Relaxed structures: TiSi2

In TiSi2, a fraction x of the Si atoms was replaced by Ge. Every composition used one cell of 9 atoms with 6 of these sites, and the atoms and the lattice relaxed.

TiSi2 (P6222), relaxed in r2SCAN:
{"group": "P6_222", "cell": {"a": 4.705, "c": 6.562}, "sites": [["Si", "6i", 0.1615, 0.3231, 0], ["Ti", "3c", 0, 0.5, "2/3"]]}

TiSi2 (P6222), relaxed in HSE06:
{"group": "P6_222", "cell": {"a": 4.698, "c": 6.539}, "sites": [["Si", "6i", 0.1617, 0.3235, 0], ["Ti", "3c", 0, 0.5, "2/3"]]}

TiSi2 (P6222), relaxed in HISS:
{"group": "P6_222", "cell": {"a": 4.676, "c": 6.503}, "sites": [["Si", "6i", 0.1614, 0.3227, 0], ["Ti", "3c", 0, 0.5, "2/3"]]}

Ti3Si5Ge (C2), relaxed in PBEsol:
{"group": "C2", "cell": {"a": 4.714, "b": 8.175, "c": 6.58, "beta": 90.02}, "sites": [["Ge", "2a", 0, 0.8349, 0], ["Si", "2a", 0, 0.1621, 0], ["Si", "4c", 0.243, 0.0815, 0.6676], ["Si", "4c", 0.2487, 0.9208, 0.3377], ["Ti", "2a", 0, 0.4993, 0], ["Ti", "4c", 0.2491, 0.2495, 0.3351]]}

Ti3Si5Ge (C2), relaxed in HSE06:
{"group": "C2", "cell": {"a": 4.729, "b": 8.201, "c": 6.576, "beta": 90.03}, "sites": [["Ge", "2a", 0, 0.8356, 0], ["Si", "2a", 0, 0.1614, 0], ["Si", "4c", 0.2419, 0.081, 0.6677], ["Si", "4c", 0.2472, 0.9213, 0.3376], ["Ti", "2a", 0, 0.4993, 0], ["Ti", "4c", 0.2487, 0.2495, 0.3354]]}

Ti3Si5Ge (C2), relaxed in HISS:
{"group": "C2", "cell": {"a": 4.706, "b": 8.162, "c": 6.538, "beta": 90.03}, "sites": [["Ge", "2a", 0, 0.8361, 0], ["Si", "2a", 0, 0.1609, 0], ["Si", "4c", 0.2412, 0.0808, 0.6677], ["Si", "4c", 0.2464, 0.9215, 0.3375], ["Ti", "2a", 0, 0.4994, 0], ["Ti", "4c", 0.2487, 0.2496, 0.3353]]}

Ti3Si2Ge4 (C2), relaxed in PBEsol:
{"group": "C2", "cell": {"a": 4.813, "b": 8.341, "c": 6.688, "beta": 90.04}, "sites": [["Ge", "2a", 0, 0.1665, 0], ["Ge", "2a", 0, 0.836, 0], ["Ge", "4c", 0.2494, 0.5805, 0.3371], ["Si", "4c", 0.247, 0.9173, 0.3324], ["Ti", "2a", 0, 0.4993, 0], ["Ti", "4c", 0.2493, 0.2513, 0.3353]]}

Ti3Si2Ge4 (C2), relaxed in HSE06:
{"group": "C2", "cell": {"a": 4.832, "b": 8.374, "c": 6.686, "beta": 90.01}, "sites": [["Ge", "2a", 0, 0.1657, 0], ["Ge", "2a", 0, 0.8364, 0], ["Ge", "4c", 0.2496, 0.0802, 0.6629], ["Si", "4c", 0.2458, 0.9177, 0.3322], ["Ti", "2a", 0, 0.4988, 0], ["Ti", "4c", 0.2489, 0.2516, 0.3356]]}

Ti3Si2Ge4 (C2), relaxed in HISS:
{"group": "C2", "cell": {"a": 4.808, "b": 8.333, "c": 6.643, "beta": 90.01}, "sites": [["Ge", "2a", 0, 0.1652, 0], ["Ge", "2a", 0, 0.8369, 0], ["Ge", "4c", 0.249, 0.08, 0.663], ["Si", "4c", 0.2449, 0.9181, 0.3323], ["Ti", "2a", 0, 0.4987, 0], ["Ti", "4c", 0.2488, 0.2516, 0.3355]]}

Ti3SiGe5 (C2), relaxed in PBEsol:
{"group": "C2", "cell": {"a": 4.846, "b": 8.395, "c": 6.723, "beta": 90.04}, "sites": [["Ge", "2a", 0, 0.1668, 0], ["Ge", "4c", 0.2456, 0.9151, 0.3292], ["Ge", "4c", 0.2499, 0.5829, 0.3346], ["Si", "2a", 0, 0.835, 0], ["Ti", "2a", 0, 0.5008, 0], ["Ti", "4c", 0.2485, 0.7507, 0.6687]]}

Ti3SiGe5 (C2), relaxed in HSE06:
{"group": "C2", "cell": {"a": 4.866, "b": 8.431, "c": 6.722, "beta": 90.02}, "sites": [["Ge", "2b", 0, 0.166, 0.5], ["Ge", "4c", 0.2448, 0.9153, 0.8292], ["Ge", "4c", 0.2489, 0.0826, 0.1653], ["Si", "2b", 0, 0.8358, 0.5], ["Ti", "2b", 0, 0.5009, 0.5], ["Ti", "4c", 0.248, 0.7507, 0.1691]]}

Ti3SiGe5 (C2), relaxed in HISS:
{"group": "C2", "cell": {"a": 4.843, "b": 8.389, "c": 6.678, "beta": 90.02}, "sites": [["Ge", "2a", 0, 0.1655, 0], ["Ge", "4c", 0.2441, 0.9155, 0.3293], ["Ge", "4c", 0.2482, 0.0824, 0.6653], ["Si", "2a", 0, 0.8365, 0], ["Ti", "2a", 0, 0.5009, 0], ["Ti", "4c", 0.2479, 0.7506, 0.669]]}

TiGe2 (P6222), relaxed in r2SCAN:
{"group": "P6_222", "cell": {"a": 4.916, "c": 6.788}, "sites": [["Ge", "6i", 0.166, 0.3319, 0], ["Ti", "3c", 0, 0.5, "2/3"]]}

TiGe2 (P6222), relaxed in PBEsol:
{"group": "P6_222", "cell": {"a": 4.878, "c": 6.758}, "sites": [["Ge", "6i", 0.1665, 0.333, 0], ["Ti", "3c", 0, 0.5, "2/3"]]}

TiGe2 (P6222), relaxed in HSE06:
{"group": "P6_222", "cell": {"a": 4.9, "c": 6.758}, "sites": [["Ge", "6i", 0.1659, 0.3318, 0], ["Ti", "3c", 0, 0.5, "2/3"]]}

TiGe2 (P6222), relaxed in HISS:
{"group": "P6_222", "cell": {"a": 4.876, "c": 6.712}, "sites": [["Ge", "6i", 0.1654, 0.3308, 0], ["Ti", "3c", 0, 0.5, "2/3"]]}
